Relaxed crystal structures

KInTe2 (I4/mcm), no spin, relaxed in r2SCAN+rVV10:
{"group": "I4/mcm", "cell": {"a": 8.605, "c": 7.324}, "sites": [["K", "4a", 0, 0, 0.25], ["In", "4b", 0, 0.5, 0.25], ["Te", "8h", 0.1769, 0.6769, 0]]}
